Relaxed surfaces of La5Nb2O12 (C2/m)

Miller indices refer to the conventional cell with roughly a = 13.0 Å, b = 6.2 Å, c = 7.9 Å, beta = 107.6°. A slab's termination, or an adsorbate's site, needn't be the most stable one. Unless it was free, the lattice is the bulk crystal's, which may come from another functional.

A (11-1) slab (20 La, 8 Nb and 48 O atoms), relaxed in r2SCAN with the first 38 atoms held:
76
Lattice="7.1665 0 0 2.4191 8.7535 0 0 0 33.2647" pbc="T T F"
La 1.711 1.792 12.556
O 8.1 4.095 12.716
O 8.419 7.571 12.766
O 5.677 8.505 12.753
Nb 5.013 0.581 13.001
O 3.936 2.356 13.443
O 4.256 5.917 13.448
O 6.624 1.568 13.512
La 5.803 4.01 13.473
La 1.943 5.72 14.264
O 2.01 1.119 15.017
O 4.697 0.331 15.085
O 6.797 5.523 15.081
La 5.25 7.43 15.055
Nb 3.62 2.106 15.527
O 5.375 2.935 15.776
O 2.634 3.87 15.762
O 2.952 7.346 15.812
La 6.923 0.895 15.972
La 6.265 4.652 17.292
O 3.388 1.677 17.502
O 7.813 2.612 17.489
O 5.489 6.955 17.453
Nb 2.401 3.441 17.738
O 6.392 0.024 18.184
O 4.012 4.428 18.248
O 8.491 5.216 18.179
La 3.191 6.87 18.21
La 6.498 8.58 19
La 7.386 1.537 19.791
O 2.085 3.192 19.821
O 6.564 3.979 19.753
O 4.185 8.383 19.817
Nb 8.175 4.966 20.263
O 5.088 1.452 20.548
O 2.763 5.796 20.512
O 7.188 6.73 20.499
La 4.311 3.755 20.708
O 8.521 6.359 7.207
La 6.781 7.943 7.87
O 4.344 7.633 8.023
O 3.59 1.255 8.144
O 3.608 4.835 8.224
Nb 2.849 6.491 8.27
La 1.244 1.307 8.778
O 8.903 8.519 8.759
O 6.903 3.058 8.939
La 4.586 2.953 9.452
O 6.969 7.135 10.137
O 2.503 6.351 10.203
O 2.226 2.711 10.395
La 7.858 4.58 10.372
Nb 8.579 8.184 10.795
O 0.843 0.11 10.966
O 5.185 1.156 11.044
O 5.584 4.619 11.116
La 4.764 6.808 11.306
La 3.677 7.493 21.958
O 0.437 0.928 22.148
O 8.003 4.392 22.221
O 5.178 5.438 22.298
Nb 7.028 6.117 22.47
La 5.33 0.967 22.892
O 3.796 2.837 22.87
O 8.638 7.166 23.128
O 5.938 7.95 23.062
La 1.436 2.594 23.813
O 6.285 2.489 24.326
La 4.778 4.24 24.486
O 6.705 5.782 24.505
O 2.413 0.712 25.04
Nb 5.591 7.809 24.995
O 2.431 4.292 25.121
O 4.096 6.668 25.242
La 8.826 6.358 25.395
O 7.086 7.942 26.058

A (110) slab (20 La, 8 Nb and 48 O atoms), relaxed in r2SCAN with the first 30 atoms held:
76
Lattice="9.0816 0 0 -1.1415 11.9326 0 0 0 26.1026" pbc="T T F"
O 3.679 0.538 11.016
O 7.649 6.504 11.016
O 1.103 3.525 11.087
O 5.073 9.492 11.087
La 8.461 1.912 11.624
La 5.757 5.056 11.621
La 3.35 7.878 11.624
La 0.646 11.023 11.621
Nb 4.946 1.63 12.032
Nb -0.166 7.596 12.032
O 6.326 2.819 12.746
O 1.215 8.785 12.746
O 3.744 5.758 12.799
O 7.714 11.724 12.799
O 5.421 0.128 13.321
O 3.508 2.307 13.303
La 1.909 4.201 13.312
O 0.31 6.095 13.321
O 7.478 8.273 13.303
La 5.879 10.167 13.312
O 0.074 2.644 13.825
O 4.044 8.61 13.825
O 6.573 5.583 13.879
O 1.462 11.549 13.879
Nb 3.984 0.806 14.592
Nb 7.954 6.772 14.592
La 0.468 0.524 15
La 7.142 3.345 15.004
La 4.438 6.49 15
La 2.031 9.311 15.004
O 7.459 1.779 7.956
O 5.396 4.07 7.994
O 2.348 7.745 7.956
O 0.284 10.036 7.994
La 3.731 5.788 8.117
La 7.701 11.755 8.117
O 4.624 1.361 8.496
O 2.089 4.396 8.483
O -0.488 7.327 8.496
O 6.059 10.362 8.483
Nb 6.074 2.587 8.892
Nb 0.963 8.553 8.892
La 2.629 2.355 9.586
La 0.068 5.156 9.563
La 6.599 8.321 9.586
La 4.038 11.123 9.563
O 0.832 0.695 9.946
O 4.802 6.661 9.946
O 7.299 3.67 10.094
O 2.187 9.637 10.094
O 6.338 1.044 10.609
O 1.227 7.011 10.609
O 4.567 3.139 10.655
O -0.545 9.105 10.655
O 2.798 4.816 15.55
O 6.768 10.783 15.55
O 5.183 1.924 15.632
O 0.071 7.89 15.632
O 8.516 5.142 16.016
O 3.405 11.109 16.016
O 2.444 1.564 16.07
O 6.415 7.53 16.07
O 8.02 1.686 16.325
O 2.909 7.652 16.325
O 5.74 4.769 16.871
O 0.628 10.735 16.871
Nb 3.177 0.075 17.063
Nb 7.147 6.041 17.063
La 6.582 0.185 17.195
La 1.47 6.151 17.195
La 3.734 3.408 17.271
La 7.704 9.375 17.271
O 4.179 0.957 18.319
O 8.149 6.923 18.319
O 2.52 4.708 18.426
O 6.49 10.674 18.426

A (31-2) slab (40 La, 16 Nb and 96 O atoms), relaxed in r2SCAN with the first 56 atoms held:
152
Lattice="11.235 0 0 0.2453 18.1613 0 0 0 27.7975" pbc="T T F"
Nb 8.085 1.018 11.763
Nb 8.207 10.099 11.763
O 9.66 2.421 11.999
O 9.782 11.502 11.999
O 4.54 1.371 12.277
O 10.29 5.931 12.265
O 4.663 10.452 12.277
O 10.413 15.012 12.265
La 1.362 5.094 12.443
La 1.485 14.174 12.443
O 3.669 4.256 12.62
O 9.419 8.816 12.609
O 3.792 13.337 12.62
O 9.541 17.897 12.609
O 4.299 7.766 12.886
O 4.422 16.847 12.886
Nb 5.752 0.088 13.122
Nb 5.874 9.169 13.122
O 7.159 1.506 13.508
La 5.49 5.658 13.486
O 7.281 10.587 13.508
La 5.612 14.739 13.486
La 11.079 1.266 13.645
La 11.202 10.346 13.645
O 2.151 0.418 13.669
O 7.787 4.933 13.724
O 2.274 9.499 13.669
O 7.91 14.013 13.724
O 1.174 3.261 14.074
O 6.81 7.775 14.129
O 1.296 12.341 14.074
O 6.932 16.856 14.129
La 9.117 6.928 14.153
La 9.239 16.008 14.153
La 3.471 2.536 14.312
O 1.803 6.687 14.29
La 3.594 11.616 14.312
O 1.925 15.768 14.29
Nb 3.209 8.105 14.675
Nb 3.332 17.186 14.675
O 4.662 0.427 14.911
O 4.785 9.508 14.911
O 5.292 3.938 15.178
O 10.9 8.458 15.189
O 5.415 13.018 15.178
O 11.023 17.539 15.189
La 7.599 3.1 15.355
La 7.722 12.181 15.355
O 9.906 2.262 15.532
O 4.421 6.822 15.521
O 10.029 11.343 15.532
O 4.543 15.903 15.521
O 10.536 5.772 15.799
O 10.659 14.853 15.799
Nb 0.877 7.175 16.035
Nb 0.999 16.256 16.035
O 1.156 4.326 7.822
O 1.279 13.407 7.822
La 10.103 5.128 7.971
La 10.226 14.208 7.971
O 11.293 6.851 8.441
O 11.416 15.932 8.441
O 0.492 1.739 8.647
O 0.614 10.819 8.647
La 2.353 6.394 8.693
La 2.475 15.475 8.693
Nb 1.865 3.055 9.125
Nb 1.988 12.136 9.125
O 3.34 4.408 9.344
O 3.462 13.489 9.345
O 4.141 7.685 9.415
O 4.264 16.765 9.415
O 9.7 3.501 9.468
O 8.647 6.172 9.521
O 9.823 12.582 9.468
O 8.77 15.253 9.521
O 3.196 1.776 9.618
O 3.318 10.857 9.618
La 6.326 7.11 9.783
La 6.449 16.191 9.783
O 9.205 0.541 9.86
O 9.328 9.622 9.86
Nb 10.504 1.873 10.171
Nb 10.627 10.954 10.171
La 10.506 7.61 10.587
La 10.628 16.691 10.587
O 0.944 3.414 10.687
O 1.067 12.494 10.687
O 7.135 2.458 10.84
La 4.863 3.218 10.783
O 1.618 6.914 10.821
O 7.258 11.538 10.84
La 4.985 12.299 10.783
O 1.741 15.995 10.821
O 6.174 5.296 11.13
O 6.297 14.377 11.13
O 0.433 0.651 11.199
La 2.938 8.957 11.203
O 0.556 9.732 11.199
La 3.061 18.037 11.203
O 6.744 8.607 11.345
O 6.867 17.687 11.345
La 8.478 4.468 11.389
La 8.601 13.548 11.389
La 0.483 3.726 16.408
La 0.606 12.806 16.408
O 2.34 8.668 16.452
O 2.462 17.748 16.452
O 8.528 7.542 16.599
La 6.146 8.318 16.594
O 8.651 16.623 16.599
La 6.269 17.398 16.594
O 2.787 2.897 16.667
O 2.91 11.978 16.667
O 7.343 1.279 16.977
La 4.099 4.975 17.015
O 1.826 5.736 16.958
O 7.465 10.36 16.977
La 4.221 14.056 17.014
O 1.949 14.816 16.958
O 8.017 4.78 17.111
O 8.139 13.861 17.111
La 9.691 0.583 17.211
La 9.813 9.664 17.211
Nb 9.692 6.32 17.627
Nb 9.815 15.401 17.627
O 10.991 7.653 17.937
O 11.114 16.733 17.937
La 2.635 1.083 18.015
La 2.758 10.164 18.015
O 5.766 6.417 18.179
O 5.888 15.498 18.179
O 0.314 2.021 18.276
O 10.496 4.692 18.33
O 0.437 11.102 18.276
O 10.619 13.773 18.33
O 4.82 0.509 18.382
O 4.943 9.59 18.382
O 5.622 3.786 18.453
O 5.744 12.866 18.453
Nb 7.096 5.138 18.673
Nb 7.218 14.219 18.673
La 6.608 1.8 19.105
La 6.731 10.88 19.105
O 8.47 6.455 19.151
O 8.592 15.535 19.151
O 8.903 1.342 19.357
O 9.026 10.423 19.357
La 10.093 3.066 19.827
La 10.215 12.147 19.827
O 7.805 3.868 19.976
O 7.928 12.948 19.976

A (001) slab (20 La, 8 Nb and 48 O atoms, net moment 1.5 μB), relaxed in r2SCAN with the first 32 atoms held:
76
Lattice="7.1665 0 0 -1.9429 11.0657 0 0 0 29.3232" pbc="T T F"
La 3.86 1.561 11.9
La -0.695 7.094 11.9
O 6.158 2.165 12.364
O 0.299 4.936 12.364
O 1.603 7.698 12.364
O 2.911 10.469 12.364
La 0 0 12.955
La 2.612 5.533 12.955
O 2.313 0.597 13.546
O 3.621 3.368 13.546
O 4.925 6.13 13.546
O -0.934 8.9 13.546
La 5.919 3.972 14.01
La 1.364 9.505 14.01
O 6.476 0.326 15.313
O 1.921 5.859 15.313
La 2.844 2.04 15.435
O 0.618 3.091 15.411
La 5.456 7.573 15.435
O 3.23 8.624 15.411
O 5.098 2.742 16.12
O -0.82 5.387 16.12
O 0.543 8.275 16.12
O 1.791 10.92 16.12
Nb 6.708 1.795 16.701
Nb 0.934 4.745 16.702
Nb 2.153 7.328 16.701
Nb 3.546 10.278 16.702
O 1.297 1.154 17.283
O 2.545 3.798 17.283
O 3.908 6.687 17.283
O 5.157 9.331 17.283
O -0.448 10.355 7.869
O 2.838 2.076 7.952
O 4.012 4.874 7.96
O 5.417 7.559 7.959
La 4.999 1.016 8.23
La 0.444 6.562 8.225
O 0.009 1.691 8.75
O 1.288 4.447 8.723
O 2.606 7.248 8.737
O 3.919 9.982 8.763
Nb 1.637 0.79 9.145
Nb 2.989 3.677 9.112
Nb 4.281 6.418 9.123
Nb -1.511 9.3 9.147
O 3.482 0.168 9.792
O 4.708 2.737 9.771
O 6.099 5.693 9.777
O 0.136 8.271 9.798
O 2.021 2.488 10.481
La -0.249 3.503 10.477
O 3.41 5.153 10.491
O 4.584 7.923 10.49
La 2.364 9.029 10.486
O -1.131 10.683 10.591
La 4.79 4.507 17.945
La 0.233 10.036 17.948
O -0.164 3.454 18.008
O 2.453 8.997 18.014
O 5.68 0.701 18.086
O 1.122 6.237 18.094
La 1.665 2.597 19.462
La 4.276 8.129 19.483
O 2.689 0.386 19.929
O 4.025 3.21 19.929
O 5.31 5.918 19.956
O -0.529 8.739 19.955
La 5.082 0.978 20.307
La 0.539 6.516 20.287
O 0.132 1.463 20.853
O 1.569 4.497 20.868
O 2.755 6.991 20.894
O 4.184 10.031 20.88
La 3.674 5.009 21.398
La -0.874 10.583 21.398

A (221) slab (50 La, 20 Nb and 120 O atoms), relaxed in r2SCAN with the first 70 atoms held:
190
Lattice="14.3329 0 0 -5.5072 16.7806 0 0 0 28.8343" pbc="T T F"
O 4.854 0.797 12.214
O 12.02 0.797 12.214
O -1.485 9.189 12.218
O 5.681 9.189 12.218
La 3.383 9.875 12.548
La 10.55 9.875 12.548
La 4.322 3.133 12.653
La 11.489 3.133 12.653
O 0.969 14.528 12.716
O 8.135 14.528 12.716
O 0.142 6.051 12.761
O 7.309 6.051 12.761
O 2.956 12.396 12.863
O 10.122 12.396 12.863
O 2.069 4.061 12.972
O 9.235 4.061 12.972
O 4.621 5.574 13.392
O 11.788 5.574 13.392
O -1.773 14.019 13.501
O 5.394 14.019 13.501
O -0.618 3.584 13.602
O 6.548 3.584 13.602
O 0.214 11.888 13.647
O 7.381 11.888 13.647
La 2.368 6.502 13.71
La 9.534 6.502 13.71
La -2.2 16.541 13.815
La 4.966 16.541 13.815
O 1.009 0.446 14.146
O 8.175 0.446 14.146
O 1.837 8.838 14.15
O 9.003 8.838 14.15
Nb -0.018 13.789 14.335
Nb 7.148 13.789 14.335
La -0.476 9.635 14.417
La 6.69 9.635 14.417
Nb -0.934 5.481 14.499
Nb 6.232 5.481 14.499
O 3.546 2.043 14.688
O 10.712 2.043 14.688
O -2.789 10.431 14.685
O 4.377 10.431 14.685
La 1.248 2.729 15.019
La 8.414 2.729 15.019
La -3.32 12.767 15.124
La 3.846 12.767 15.124
O -1.167 7.382 15.187
O 6 7.382 15.187
O -0.334 15.686 15.232
O 6.833 15.686 15.232
O 0.82 5.251 15.334
O 7.987 5.251 15.334
O 1.593 13.696 15.442
O 8.759 13.696 15.442
O -3.021 15.209 15.863
O 4.145 15.209 15.863
O 3.258 6.873 15.971
O 10.425 6.873 15.971
O 5.245 4.742 16.118
O 12.412 4.742 16.118
O -1.095 13.219 16.073
O 6.072 13.219 16.073
La -5.275 16.137 16.181
La 1.892 16.137 16.181
La 2.831 9.395 16.286
La 9.997 9.395 16.286
O -0.299 1.693 16.62
O 6.868 1.693 16.62
O 0.533 10.081 16.617
O 7.699 10.081 16.617
O 2.77 3.689 7.837
O 9.937 3.689 7.837
O -0.049 3.104 8.427
O 7.118 3.104 8.427
O 1.002 11.67 8.452
O 8.17 11.67 8.452
La 4.911 4.055 8.876
La 12.077 4.055 8.876
O 2.72 9.403 8.87
O 9.886 9.403 8.871
La 0.395 14.088 9.066
La 7.561 14.088 9.066
Nb 1.625 3.213 9.179
Nb 8.792 3.213 9.178
O 4.255 6.155 9.391
O 11.421 6.155 9.39
O -1.728 14.732 9.362
O 5.439 14.732 9.362
Nb 2.422 11.091 9.51
Nb 9.589 11.091 9.51
La 2.145 7.183 9.651
La 9.311 7.183 9.651
O -0.087 8.034 9.907
O 7.08 8.034 9.907
O 0.598 16.184 9.924
O 7.765 16.184 9.924
La 3.902 0.22 10.143
La 11.068 0.22 10.143
O 3.489 2.682 10.22
O 10.656 2.682 10.22
La -0.75 10.179 10.182
La 6.416 10.178 10.182
O -2.921 11.279 10.237
O 4.246 11.279 10.238
O 1.345 4.882 10.291
O 8.512 4.882 10.291
O 2.263 13.217 10.311
O 9.429 13.217 10.311
O -0.385 12.653 10.887
O 6.782 12.653 10.887
O -1.325 4.364 11.064
O 5.841 4.364 11.064
O 1.489 10.634 11.12
O 8.655 10.634 11.12
O 0.695 2.321 11.195
O 7.862 2.321 11.195
La -2.672 13.642 11.195
La 4.495 13.642 11.195
La -1.671 6.853 11.297
La 5.496 6.853 11.297
O -3.151 16.032 11.639
O 4.016 16.031 11.639
O 3.134 7.642 11.682
O 10.3 7.642 11.682
La 0.024 0.039 11.904
La 7.19 0.039 11.904
Nb 0.461 4.065 11.876
Nb 7.627 4.065 11.876
Nb 1.186 12.685 12.088
Nb 8.352 12.685 12.088
Nb -2.138 6.584 16.746
Nb 5.028 6.584 16.747
La 4.531 2.45 16.93
La 11.698 2.45 16.93
Nb -1.413 15.205 16.958
Nb 5.753 15.205 16.958
O 2.198 3.238 17.195
O 9.365 3.238 17.195
O 3.08 11.628 17.152
O 10.247 11.628 17.152
La 0.718 12.417 17.537
La 7.885 12.417 17.537
O 3.859 0.168 17.64
O 11.026 0.168 17.64
La 1.719 5.628 17.639
La 8.886 5.628 17.639
O -2.441 8.636 17.714
O 4.725 8.636 17.714
O 0.373 14.906 17.771
O 7.539 14.906 17.771
O -0.568 6.616 17.947
O 6.599 6.616 17.947
O 3.951 6.053 18.523
O 11.118 6.053 18.523
O -2.298 14.388 18.544
O 4.869 14.388 18.544
O 1.968 7.991 18.597
O 9.135 7.99 18.597
O -4.442 16.588 18.615
O 2.725 16.588 18.615
La 0.653 2.269 18.691
La 7.819 2.269 18.691
La -0.202 9.091 18.653
La 6.964 9.091 18.653
O 5.616 3.086 18.91
O 12.782 3.086 18.91
O -0.866 11.235 18.927
O 6.301 11.235 18.927
La -3.097 12.086 19.183
La 4.069 12.087 19.183
Nb 3.792 8.179 19.324
Nb 10.958 8.179 19.324
O 1.959 13.115 19.444
O 9.126 13.115 19.444
O 0.775 4.538 19.472
O 7.942 4.538 19.472
Nb -2.578 16.057 19.656
Nb 4.589 16.057 19.656
La -1.347 5.181 19.769
La 5.819 5.181 19.769
O 3.494 9.867 19.964
O 10.661 9.867 19.964
La 1.303 15.215 19.958
La 8.469 15.215 19.958
O -1.956 7.6 20.383
O 5.212 7.6 20.382
O -0.904 16.166 20.407
O 6.263 16.166 20.407
O -3.723 15.58 20.997
O 3.444 15.58 20.997

A (511) slab (30 La, 12 Nb and 72 O atoms, net moment 2 μB), relaxed in r2SCAN with the first 43 atoms held:
114
Lattice="9.9577 0 0 2.0967 14.6346 0 0 0 28.5538" pbc="T T F"
O 4.077 0.22 12.024
O 9.029 0.284 12.016
La 6.199 4.376 12.238
O 3.369 8.467 12.46
O 8.32 8.531 12.452
O 10.106 3.614 12.578
La 5.439 12.479 12.669
Nb 2.222 3.209 12.782
O 4.243 2.987 12.864
La 5.783 8.6 12.891
O 3.044 12.734 13.034
O 7.97 12.763 12.998
O 10.283 6.248 13.516
O 5.251 6.276 13.481
La 2.513 10.41 13.624
Nb 3.977 1.167 13.733
O 1.956 1.389 13.651
La 2.856 6.531 13.846
O 6.05 0.761 13.937
O 4.927 10.543 14.055
O 9.932 10.479 14.063
La 0 0 14.277
O 7.128 4.092 14.499
O 2.122 4.156 14.491
O 6.004 13.873 14.617
La 9.198 8.104 14.708
Nb 8.078 13.468 14.82
La 9.542 4.225 14.93
O 10.099 13.246 14.902
O 1.771 8.387 15.037
O 6.803 8.358 15.073
O 9.01 1.901 15.52
O 4.084 1.872 15.555
La 6.272 6.034 15.663
O 7.812 11.648 15.69
Nb 9.832 11.426 15.772
La 6.616 2.155 15.885
O 1.948 11.02 15.975
O 3.734 6.103 16.102
O 8.686 6.167 16.094
La 5.856 10.259 16.316
O 3.026 14.351 16.538
O 7.978 14.415 16.53
O 4.77 12.744 7.501
La 8.449 13.025 8.473
O 5.287 9.507 8.647
O 3.722 2.573 8.659
La 5.909 2.622 8.847
La 5.506 6.854 8.786
Nb 4.754 11.569 8.805
O 7.8 7.602 8.907
O 6.909 11.465 8.879
O 2.989 11.006 9.128
O 3.309 6.864 9.167
O 5.534 0.252 9.348
La 2.764 4.554 9.61
O 0.715 0.344 9.705
La 2.977 0.579 9.752
O 5.311 4.719 9.788
Nb 6.943 9.605 9.765
O 8.869 9.695 9.918
O 10.313 4.555 10.016
La 2.407 8.81 10.278
O 9.6 12.901 10.341
O 4.709 12.746 10.352
La 9.624 2.162 10.676
Nb 8.478 7.602 10.734
O 6.193 7.919 10.701
O 7.076 2.43 10.845
O 10.541 7.37 10.815
La 2.14 12.969 10.766
O 2.111 2.489 10.962
O 6.517 10.503 11.375
O 11.436 10.663 11.53
La 6.629 0.18 11.65
Nb 10.118 5.568 11.632
O 8.122 5.713 11.574
O 2.315 5.103 11.869
La 9.131 10.925 11.923
O 9.728 9.512 16.646
La 2.917 3.768 16.75
O 3.887 8.884 16.872
Nb 1.882 9.113 16.902
O 10.538 4.085 17.087
La 5.494 14.549 17.075
O 5.672 3.981 17.169
O 9.918 12.118 17.565
O 4.912 12.103 17.727
La 10.057 1.6 17.813
O 1.609 7.272 17.797
La 2.473 12.482 17.84
O 2.386 1.834 17.854
O 5.685 6.688 17.874
Nb 3.625 7.177 17.93
O 7.382 1.797 18.203
La 9.542 5.824 18.361
O 1.758 10.111 18.52
O 6.825 9.903 18.602
Nb 5.524 4.784 18.822
O 3.679 5.193 18.787
O 11.433 14.21 18.879
La 9.343 10.09 18.98
La 9.075 13.975 18.96
O 6.649 13.954 19.056
O 7.21 5.476 19.441
O 8.814 7.85 19.413
O 4.134 7.866 19.562
O 9.169 3.306 19.726
La 6.574 7.864 19.665
La 6.16 11.976 19.704
Nb 7.499 2.56 19.91
O 8.379 11.912 20.027
O 5.717 3.393 20.09
O 7.453 1.046 20.84

A (311) slab (20 La, 8 Nb and 48 O atoms, net moment 2 μB), relaxed in r2SCAN with the first 30 atoms held:
76
Lattice="9.958 0 0 4.1021 10.4593 0 0 0 26.5115" pbc="T T F"
Nb 5.981 1.038 11.069
O 2.83 4.056 11.25
O 7.836 4.118 11.229
O 3.908 0.681 11.347
La 10.374 4.271 11.646
La 0 0 11.829
La 3.686 6.189 12.012
O 10.152 9.779 12.312
O 6.224 6.341 12.43
O 11.23 6.403 12.409
Nb 8.079 9.421 12.59
O 0.948 2.107 12.678
O 5.874 2.085 12.718
O 6.058 9.219 12.714
La 3.342 2.428 12.986
La 6.958 4.138 13.525
O 4.427 4.48 13.793
O 9.353 4.459 13.833
O 8.345 7.806 13.798
Nb 6.324 7.603 13.921
O 4.077 0.224 14.082
O 9.029 0.162 14.102
O 4.251 7.246 14.2
La 6.615 0.377 14.499
La 10.301 6.565 14.682
La 9.885 2.295 14.865
O 6.393 5.885 15.164
O 2.465 2.447 15.282
O 7.471 2.509 15.262
Nb 4.319 5.527 15.443
O 1.863 4.181 7.734
La 10.677 1.908 8.08
O 8.321 1.82 8.184
Nb 10.711 5.532 8.438
O 2.982 1.722 8.45
O 7.097 4.455 8.54
O 11.758 7.05 8.476
O 6.392 8.059 8.66
La 4.16 8.143 8.852
La 3.862 3.795 9.111
La 7.489 10.046 9.216
O 9.814 3.573 9.39
Nb 7.776 3.047 9.465
O 4.94 10.428 9.466
O 9.895 10.159 9.662
O 4.627 6.035 9.81
O 5.769 2.54 9.874
O 9.585 6.155 9.858
La 7.099 6.305 10.12
La 10.71 8.11 10.668
O 13.162 8.385 10.94
O 7.878 1.239 10.953
O 8.184 8.369 10.973
O 6.218 8.656 15.538
O 2.423 5.326 15.559
O 11.199 8.64 15.571
La 3.693 8.915 15.843
La 3.202 0.26 16.391
O 4.532 4.025 16.638
O 0.715 0.41 16.653
O 5.674 0.53 16.702
O 4.507 6.866 16.85
Nb 2.525 3.518 17.047
O 9.463 6.597 17.046
O 10.445 2.992 17.122
La 6.913 6.978 17.296
La 6.439 2.77 17.401
La 10.243 8.881 17.659
O 8.011 8.966 17.851
O 3.204 2.11 17.971
O 12.603 9.975 18.036
Nb 9.547 1.033 18.074
O 7.318 4.843 18.061
O 1.98 4.745 18.328
La 9.582 4.658 18.431
O 8.438 2.384 18.778

A (112) slab (40 La, 16 Nb and 96 O atoms, net moment 1.1 μB), relaxed in r2SCAN with the first 60 atoms held:
152
Lattice="14.3329 0 0 4.0786 14.2103 0 0 0 27.274" pbc="T T F"
Nb 5.013 8.202 11.57
Nb 12.179 8.202 11.57
La 6.923 11.169 11.92
La 14.089 11.169 11.92
O 5.245 6.222 11.974
O 12.412 6.222 11.974
La 1.248 3.931 12.087
La 8.414 3.931 12.087
O 9.176 10.211 12.132
O 16.343 10.211 12.132
O 3.546 3.173 12.162
O 10.712 3.173 12.162
O 1.009 1.528 12.533
O 8.175 1.528 12.533
La 3.307 0.77 12.608
La 10.473 0.77 12.608
O 6.624 8.7 12.563
O 13.79 8.7 12.563
O 10.554 12.69 12.721
O 17.721 12.69 12.721
La 8.877 7.742 12.775
La 16.044 7.742 12.775
Nb 3.62 10.709 13.125
Nb 10.787 10.709 13.125
O 3.936 8.623 13.35
O 11.103 8.623 13.35
O 2.242 5.52 13.619
O 9.408 5.52 13.619
O 7.813 12.665 13.655
O 14.979 12.665 13.655
La 4.555 4.701 13.806
La 11.721 4.701 13.806
O 6.868 3.882 13.994
O 14.034 3.882 13.994
O 5.375 10.948 13.957
O 12.542 10.948 13.957
O 5.173 0.78 14.263
O 12.34 0.78 14.263
Nb 9.568 12.904 14.487
Nb 16.734 12.904 14.487
La 7.399 1.66 14.837
La 14.565 1.66 14.837
O 9.8 10.923 14.892
O 16.967 10.923 14.892
O 2.486 0.702 15.05
O 9.652 0.702 15.05
La 5.803 8.632 15.004
La 12.969 8.632 15.004
O 8.101 7.874 15.08
O 15.267 7.874 15.08
La 7.862 5.471 15.526
La 15.028 5.471 15.526
O 5.564 6.229 15.45
O 12.73 6.229 15.45
O 4.012 13.402 15.481
O 11.178 13.402 15.481
O 3.864 3.181 15.638
O 11.031 3.181 15.638
La 6.265 12.444 15.693
La 13.432 12.444 15.693
O 1.159 3.22 6.885
O 8.324 3.222 6.886
La 7.104 8.915 8.159
La 14.27 8.916 8.159
O 9.211 8.588 8.258
O 16.378 8.588 8.258
Nb 1.489 2.518 8.441
Nb 8.655 2.518 8.442
O 3.076 1.436 8.47
O 10.242 1.437 8.471
O 7.301 6.35 8.455
O 14.468 6.349 8.455
O 7.187 1.6 9.163
O 14.354 1.599 9.163
O 4.65 5.402 9.214
O 11.816 5.402 9.214
La 2.462 6.361 9.164
La 9.628 6.361 9.164
La 7.92 13.455 9.191
La 15.087 13.455 9.191
O 7.649 10.748 9.489
O 14.815 10.748 9.488
O 9.991 12.595 9.503
O 17.157 12.595 9.504
O 2.215 3.872 9.607
O 9.381 3.873 9.607
La 9.993 10.307 9.736
La 17.159 10.307 9.737
La 4.546 2.965 9.941
La 11.712 2.965 9.941
O 5.858 7.992 9.875
O 13.025 7.992 9.875
Nb 6.326 5.879 9.995
Nb 13.493 5.879 9.995
O 6.541 4.076 10.505
O 13.708 4.076 10.503
O 4.791 0.743 10.737
O 11.957 0.743 10.737
O 3.236 7.952 10.78
O 10.402 7.952 10.78
La 11.187 14.161 10.906
La 18.353 14.161 10.906
O 8.077 6.237 11.01
O 15.244 6.236 11.01
O 6.422 13.317 10.957
O 13.588 13.317 10.957
O 4.727 10.245 11.29
O 11.894 10.245 11.29
Nb 4.063 1.285 16.079
Nb 11.229 1.285 16.079
O 8.484 13.347 16.253
O 15.65 13.347 16.253
La 9.154 9.474 16.627
La 16.32 9.474 16.627
O 6.804 10.141 16.637
O 13.971 10.141 16.637
O 1.079 3.275 16.662
O 8.246 3.275 16.662
O 5.903 1.447 16.773
O 13.069 1.447 16.773
O 2.626 5.59 17.013
O 9.792 5.59 17.013
O 4.31 8.598 16.964
O 11.476 8.598 16.964
Nb 2.843 3.492 17.56
Nb 10.009 3.492 17.56
La 4.836 6.333 17.733
La 12.002 6.333 17.733
O 3.24 1.445 17.756
O 10.406 1.445 17.756
O 5.309 12.324 17.821
O 12.475 12.324 17.821
La 10.338 13.317 17.915
La 17.505 13.317 17.915
O 7.221 6.082 18.144
O 14.387 6.082 18.144
O 10.125 10.844 18.215
O 17.291 10.844 18.215
O 4.573 4.032 18.292
O 11.739 4.032 18.292
La 5.122 10.265 18.404
La 12.289 10.265 18.404
La 6.646 2.682 18.671
La 13.813 2.682 18.671
Nb 1.789 5.579 18.817
Nb 8.956 5.579 18.817
O 6.585 0.711 19.39
O 13.752 0.711 19.39
O 1.65 3.701 19.355
O 8.816 3.701 19.355
O 3.121 6.645 19.499
O 10.287 6.645 19.499
